Relaxed surfaces of Sb2Te3Mo3 (C2/m)

Miller indices refer to the conventional cell with roughly a = 18.4 Å, b = 4.5 Å, c = 10.7 Å, beta = 98.6°. A slab's termination, or an adsorbate's site, needn't be the most stable one. Unless it was free, the lattice is the bulk crystal's, which may come from another functional.

A (20-1) slab (12 Mo, 8 Sb and 12 Te atoms), relaxed in r2SCAN+rVV10:
32
Lattice="4.4946 0 0 2.2473 13.2519 0 0 0 28.2171" pbc="T T F"
Te 4.495 13.224 7.227
Te 2.247 10.005 7.738
Sb 4.495 7.117 8.409
Mo 2.247 12.591 8.831
Sb 2.247 5.327 8.994
Mo 4.495 11.106 9.088
Te 4.495 2.118 9.706
Mo 2.247 0.341 9.999
Mo 2.247 10.535 10.495
Te 4.495 8.734 10.818
Mo 2.247 13.054 11.426
Mo 4.495 11.579 11.694
Sb 2.247 5.58 11.806
Sb 4.495 3.738 12.279
Te 2.247 0.904 12.819
Te 2.247 10.927 13.279
Te 2.247 7.672 14.938
Te 4.495 4.444 15.398
Sb 2.247 1.61 15.938
Sb 2.247 13.02 16.411
Mo 4.495 7.021 16.523
Mo 2.247 5.545 16.792
Te 4.495 9.866 17.399
Mo 2.247 8.065 17.722
Mo 4.495 5.007 18.218
Te 2.247 3.23 18.511
Mo 4.495 7.494 19.129
Sb 4.495 0.02 19.223
Mo 2.247 6.009 19.387
Sb 4.495 11.482 19.808
Te 2.247 8.594 20.479
Te 4.495 5.376 20.991

A (10-1) slab (18 Mo, 12 Sb and 18 Te atoms), relaxed in r2SCAN+rVV10 with the first 27 atoms held:
48
Lattice="4.4946 0 0 0 20.049 0 0 0 31.4062" pbc="T T F"
Te 0 13.991 11.705
Sb 2.247 17.229 12.237
Mo 2.247 9.72 12.298
Sb 0 19.106 12.494
Mo 0 11.215 12.553
Te 2.247 1.845 12.966
Te 0 5.01 13.588
Te 0 8.606 13.6
Te 2.247 11.771 14.222
Mo 0 2.402 14.635
Sb 0 14.559 14.694
Mo 2.247 3.897 14.89
Sb 2.247 16.436 14.951
Te 0 19.675 15.483
Mo 2.247 1.413 15.795
Mo 0 4.449 16.34
Te 2.247 6.236 16.652
Mo 0 1.965 17.245
Sb 0 9.474 17.184
Sb 2.247 11.351 17.441
Mo 2.247 3.459 17.5
Te 0 14.139 17.913
Te 2.247 0.851 18.547
Te 2.247 17.304 18.535
Te 0 4.016 19.169
Sb 2.247 6.804 19.641
Mo 2.247 14.696 19.582
Sb 0 4.877 7.48
Sb 2.247 6.754 7.615
Te 0 9.623 8.04
Te 2.247 12.811 8.663
Mo 2.247 10.188 9.69
Sb 2.247 2.463 10.031
Mo 0 11.67 9.96
Sb 0 4.302 10.266
Te 2.247 7.372 10.487
Mo 0 9.167 10.819
Mo 2.247 12.206 11.399
Mo 0 16.209 19.848
Sb 0 8.653 19.871
Te 2.247 11.896 20.372
Mo 0 13.691 20.724
Mo 2.247 16.712 21.303
Te 0 18.398 21.589
Mo 2.247 14.229 22.182
Mo 0 15.709 22.452
Te 0 13.062 23.449
Te 2.247 16.286 24.07

A (40-1) slab (18 Mo, 12 Sb and 18 Te atoms), relaxed in r2SCAN+rVV10 with the first 29 atoms held:
48
Lattice="4.4946 0 0 2.2473 22.4409 0 0 0 31.193" pbc="T T F"
Sb 4.495 13.471 11.71
Sb 4.495 1.568 11.947
Mo 2.247 17.421 12.628
Mo 2.247 20.084 12.553
Sb 2.247 11.893 12.758
Te 2.247 6.167 13.013
Mo 4.495 18.794 13.351
Te 4.495 21.605 13.437
Te 4.495 15.874 13.576
Te 4.495 9.112 14.501
Te 4.495 3.381 14.639
Mo 4.495 6.192 14.726
Te 2.247 18.819 15.064
Sb 2.247 13.093 15.318
Mo 2.247 7.566 15.449
Mo 2.247 4.902 15.523
Sb 2.247 0.978 16.129
Sb 4.495 11.515 16.367
Mo 4.495 4.928 17.048
Mo 4.495 7.591 16.973
Sb 2.247 21.841 17.178
Te 2.247 16.115 17.433
Mo 2.247 6.301 17.77
Te 2.247 9.112 17.857
Te 2.247 3.381 17.995
Te 4.495 19.06 18.921
Te 4.495 13.329 19.059
Mo 4.495 16.14 19.146
Te 4.495 6.326 19.483
Sb 4.495 3.585 7.972
Sb 2.247 1.734 8.137
Te 4.495 18.732 8.587
Te 2.247 21.643 10.119
Te 2.247 15.929 10.237
Mo 2.247 18.725 10.312
Sb 2.247 3.026 10.672
Mo 4.495 20.08 11.038
Mo 4.495 17.433 11.094
Sb 4.495 0.482 19.761
Mo 2.247 14.831 19.926
Mo 2.247 17.504 19.902
Sb 4.495 21.321 20.766
Mo 4.495 17.488 21.409
Mo 4.495 14.853 21.476
Mo 2.247 16.172 22.2
Te 2.247 13.364 22.31
Te 2.247 18.99 22.303
Te 4.495 16.213 23.914
